Relaxed structures: Im-3m W(110) on I4/mmm OsAl2(101)

4 cells of W(110) on 2 of OsAl2(101), with [001] along [010]; the film is strained by −0.3% and −0.8% in the plane and +0.6% along its normal. The learned potential PET-MAD placed the film on the substrate, for up to three pairs of terminations. DFT then relaxed up to 6 Å on each side of the interface, with the rest of the substrate held and the rest of the film rigid, and the same atoms of each slab alone.

The interface (32 Al, 16 Os and 24 W atoms), relaxed in r2SCAN+rVV10:
72
Lattice="3.1491 0 0 0 8.8632 0 0 0 50.4" pbc="T T F"
Al 1.574 0.764 7.417
Al 0 5.195 7.417
Os 1.576 3.479 8.4
Os 0.002 7.91 8.4
Al 0.002 1.676 9.338
Al 1.576 6.108 9.338
Al 0.001 4.126 10.253
Al 1.576 8.558 10.253
Os 1.575 2.321 11.337
Os 0.001 6.752 11.337
Al 0.001 0.507 12.292
Al 1.575 4.938 12.292
Al 0 2.972 13.268
Al 1.575 7.404 13.268
Os 1.575 1.163 14.265
Os 0 5.594 14.265
Al 1.575 3.785 15.262
Al 0 8.217 15.262
Al 0 1.853 16.212
Al 1.575 6.285 16.212
Os 1.575 0.044 17.209
Os 0 4.476 17.209
Al 1.575 2.666 18.205
Al 0 7.098 18.205
Al 0 0.734 19.155
Al 1.575 5.166 19.155
Os 0 3.357 20.152
Os 1.575 7.788 20.152
Al 1.575 1.547 21.149
Al 0 5.979 21.149
Al 1.575 4.047 22.099
Al 0 8.479 22.099
Os 0 2.238 23.096
Os 1.575 6.669 23.096
Al 1.575 0.428 24.093
Al 0 4.86 24.093
Al 1.574 2.938 25.069
Al 0 7.359 25.052
Os 0 1.083 26.003
Os 1.574 5.538 26.07
Al 0 3.769 27.138
Al 1.574 8.137 27.078
Al 1.574 1.737 27.861
Al 0 6.186 28.036
Os 3.149 0.046 29.001
Os 1.574 4.456 29.187
Al 0 2.486 29.675
Al 1.574 7.163 29.857
W 1.574 1.311 31.667
W 3.148 3.642 31.869
W 3.148 7.972 31.873
W 1.574 5.755 31.95
W 3.149 1.353 34.02
W 1.574 3.525 34.096
W 3.149 5.771 34.135
W 1.574 8.018 34.078
W 1.574 1.337 36.319
W 3.148 3.544 36.326
W 1.574 5.772 36.337
W 3.148 7.997 36.323
W 0 1.335 38.57
W 1.574 3.551 38.57
W 0 5.766 38.57
W 1.574 7.982 38.57
W 1.577 1.333 40.807
W 0.003 3.549 40.807
W 1.577 5.764 40.807
W 0.003 7.98 40.807
W 0.009 1.331 42.97
W 1.584 3.546 42.97
W 0.009 5.762 42.97
W 1.584 7.978 42.97

The slab of I4/mmm OsAl2(101) alone (32 Al and 16 Os atoms), relaxed in r2SCAN+rVV10:
48
Lattice="3.1491 0 0 0 8.8632 0 0 0 35.84" pbc="T T F"
Al 1.574 0.764 6.654
Al 0 5.195 6.654
Os 1.576 3.479 7.637
Os 0.002 7.91 7.637
Al 0.002 1.676 8.575
Al 1.576 6.108 8.575
Al 0.001 4.126 9.49
Al 1.576 8.558 9.49
Os 1.575 2.321 10.575
Os 0.001 6.752 10.575
Al 0.001 0.507 11.53
Al 1.575 4.938 11.53
Al 0 2.972 12.505
Al 1.575 7.404 12.505
Os 1.575 1.163 13.502
Os 0 5.594 13.502
Al 1.575 3.785 14.499
Al 0 8.217 14.499
Al 0 1.853 15.449
Al 1.575 6.285 15.449
Os 1.575 0.044 16.446
Os 0 4.476 16.446
Al 1.575 2.666 17.443
Al 0 7.098 17.443
Al 0 0.734 18.393
Al 1.575 5.166 18.393
Os 0 3.357 19.39
Os 1.575 7.788 19.39
Al 1.575 1.547 20.386
Al 0 5.979 20.386
Al 1.575 4.047 21.336
Al 0 8.479 21.336
Os 0 2.238 22.333
Os 1.575 6.669 22.333
Al 1.575 0.428 23.33
Al 0 4.86 23.33
Al 1.575 2.924 24.299
Al 0 7.356 24.299
Os 0 1.113 25.26
Os 1.574 5.544 25.26
Al 0 3.727 26.324
Al 1.574 8.159 26.324
Al 1.574 1.748 27.259
Al 0 6.179 27.259
Os 1.574 4.387 28.198
Os 0 8.819 28.198
Al 0 2.636 29.146
Al 1.574 7.068 29.146

The strained slab of Im-3m W(110) alone (24 W atoms), relaxed in r2SCAN+rVV10:
24
Lattice="3.1491 0 0 0 8.8632 0 0 0 25.6" pbc="T T F"
W 1.576 1.297 7.255
W 0.001 3.513 7.255
W 1.576 5.729 7.255
W 0.001 7.944 7.255
W 3.147 1.297 9.433
W 1.573 3.513 9.433
W 3.147 5.729 9.433
W 1.572 7.945 9.433
W 1.572 1.299 11.682
W 3.146 3.514 11.682
W 1.572 5.73 11.682
W 3.146 7.946 11.682
W 3.146 1.299 13.925
W 1.571 3.515 13.925
W 3.146 5.731 13.925
W 1.571 7.947 13.925
W 1.574 1.297 16.161
W 3.148 3.513 16.161
W 1.574 5.729 16.161
W 3.148 7.944 16.161
W 0.006 1.295 18.325
W 1.58 3.511 18.325
W 0.006 5.726 18.325
W 1.58 7.942 18.325
